Relaxed structures: GdCuO2

The outermost plane of Gd on both faces of a (11-20) film of GdCuO2 was replaced by Co, Ga or La. The film has 16 atoms in its cell. They relaxed, at the in-plane lattice that an earlier step gave it.

A (11-20) film of GdCuO2, about 7 Å thick (on the ordered crystal's own axes), spin-polarized, relaxed in PBEsol:
16
Lattice="5.9948 -0.0001 0 -2.1498 5.8345 0 0 0 18.385" pbc="T T F"
O 4.597 0.77 6.597
O -0.752 5.064 6.597
Cu 2.997 0 6.7
Gd -1.075 2.917 6.723
Gd 0 0 8.133
O 0.236 2.313 8.327
O 3.609 3.522 8.327
Cu 1.922 2.917 8.4
Cu 2.997 0 9.985
O 4.684 0.605 10.058
O -0.839 5.23 10.058
Gd -1.075 2.917 10.251
Gd 0 0 11.662
Cu 1.922 2.917 11.685
O 0.323 2.147 11.788
O 3.522 3.687 11.788

A (11-20) film of GdCuO2, about 7 Å thick (on the ordered crystal's own axes), spin-polarized, relaxed in r2SCAN:
16
Lattice="5.9948 -0.0001 0 -2.1498 5.8345 0 0 0 18.385" pbc="T T F"
Cu 2.997 0 6.618
O 4.606 0.76 6.556
O -0.761 5.075 6.556
Gd -1.075 2.917 6.688
Gd 0 0 8.122
O 0.233 2.319 8.316
O 3.612 3.516 8.316
Cu 1.922 2.917 8.353
Cu 2.997 0 10.032
O 4.687 0.599 10.069
O -0.842 5.236 10.069
Gd -1.075 2.917 10.263
Gd 0 0 11.697
O 0.314 2.157 11.829
Cu 1.922 2.917 11.767
O 3.531 3.677 11.829

A (11-20) film of GdCuO2, about 7 Å thick (on the ordered crystal's own axes), with Co for the outermost Gd, spin-polarized, relaxed in PBEsol:
16
Lattice="5.9948 -0.0001 0 -2.1498 5.8345 0 0 0 18.1903" pbc="T T F"
Cu 2.997 0 6.83
O 4.397 1.167 6.754
O -0.552 4.667 6.754
Co -1.075 2.917 7.057
Gd 0 0 8.028
O 0.257 2.3 8.362
Cu 1.922 2.917 8.429
O 3.588 3.535 8.362
Cu 2.997 0 9.761
O 4.663 0.618 9.828
O -0.818 5.217 9.828
Gd -1.075 2.917 10.162
Co 0 0 11.133
O 0.523 1.75 11.436
Cu 1.922 2.917 11.36
O 3.322 4.084 11.436

A (11-20) film of GdCuO2, about 7 Å thick (on the ordered crystal's own axes), with Co for the outermost Gd, spin-polarized, relaxed in r2SCAN:
16
Lattice="5.9948 -0.0001 0 -2.1498 5.8345 0 0 0 18.1903" pbc="T T F"
Cu 2.997 0 6.731
O 4.416 1.166 6.691
O -0.571 4.668 6.691
Co -1.075 2.917 7.016
Gd 0 0 8.005
O 0.244 2.312 8.346
O 3.601 3.522 8.346
Cu 1.922 2.917 8.374
Cu 2.997 0 9.816
O 4.676 0.605 9.844
O -0.831 5.23 9.844
Gd -1.075 2.917 10.185
Co 0 0 11.174
O 0.503 1.751 11.5
Cu 1.922 2.917 11.459
O 3.342 4.083 11.5

A (11-20) film of GdCuO2, about 7 Å thick (on the ordered crystal's own axes), with Ga for the outermost Gd, spin-polarized, relaxed in PBEsol:
16
Lattice="5.9948 -0.0001 0 -2.1498 5.8345 0 0 0 18.1903" pbc="T T F"
O 4.469 1.146 6.649
O -0.624 4.688 6.649
Cu 2.997 0 6.738
Ga -1.075 2.917 7.115
Gd 0 0 7.924
O 0.232 2.319 8.35
O 3.613 3.516 8.35
Cu 1.922 2.917 8.45
Cu 2.997 0 9.741
O 4.688 0.598 9.841
O -0.843 5.236 9.841
Gd -1.075 2.917 10.266
Ga 0 0 11.075
O 0.451 1.771 11.541
Cu 1.922 2.917 11.452
O 3.394 4.064 11.541

A (11-20) film of GdCuO2, about 7 Å thick (on the ordered crystal's own axes), with Ga for the outermost Gd, spin-polarized, relaxed in r2SCAN:
16
Lattice="5.9948 -0.0001 0 -2.1498 5.8345 0 0 0 18.1903" pbc="T T F"
O 4.47 1.162 6.621
O -0.625 4.673 6.621
Cu 2.997 0 6.671
Ga -1.075 2.917 7.101
Gd 0 0 7.909
O 0.225 2.328 8.338
O 3.62 3.506 8.338
Cu 1.922 2.917 8.402
Cu 2.997 0 9.789
O 4.695 0.589 9.852
O -0.85 5.246 9.852
Gd -1.075 2.917 10.281
Ga 0 0 11.089
Cu 1.922 2.917 11.519
O 0.45 1.755 11.57
O 3.395 4.079 11.57

A (11-20) film of GdCuO2, about 7 Å thick (on the ordered crystal's own axes), with La for the outermost Gd, spin-polarized, relaxed in PBEsol:
16
Lattice="5.9948 -0.0001 0 -2.1498 5.8345 0 0 0 18.1903" pbc="T T F"
La -1.075 2.917 6.42
O 4.62 0.696 6.515
O -0.775 5.139 6.515
Cu 2.997 0 6.632
Gd 0 0 8.115
O 0.239 2.307 8.187
O 3.606 3.527 8.187
Cu 1.922 2.917 8.255
Cu 2.997 0 9.935
O 4.681 0.61 10.003
O -0.836 5.224 10.003
Gd -1.075 2.917 10.076
Cu 1.922 2.917 11.559
O 0.3 2.221 11.675
O 3.545 3.613 11.675
La 0 0 11.77

A (11-20) film of GdCuO2, about 7 Å thick (on the ordered crystal's own axes), with La for the outermost Gd, spin-polarized, relaxed in r2SCAN:
16
Lattice="5.9948 -0.0001 0 -2.1498 5.8345 0 0 0 18.1903" pbc="T T F"
La -1.075 2.917 6.377
Cu 2.997 0 6.546
O 4.629 0.683 6.476
O -0.784 5.151 6.476
Gd 0 0 8.107
O 0.236 2.313 8.176
Cu 1.922 2.917 8.212
O 3.609 3.521 8.176
Cu 2.997 0 9.979
O 4.684 0.604 10.014
O -0.839 5.231 10.014
Gd -1.075 2.917 10.084
Cu 1.922 2.917 11.644
O 0.291 2.234 11.715
O 3.554 3.6 11.715
La 0 0 11.814
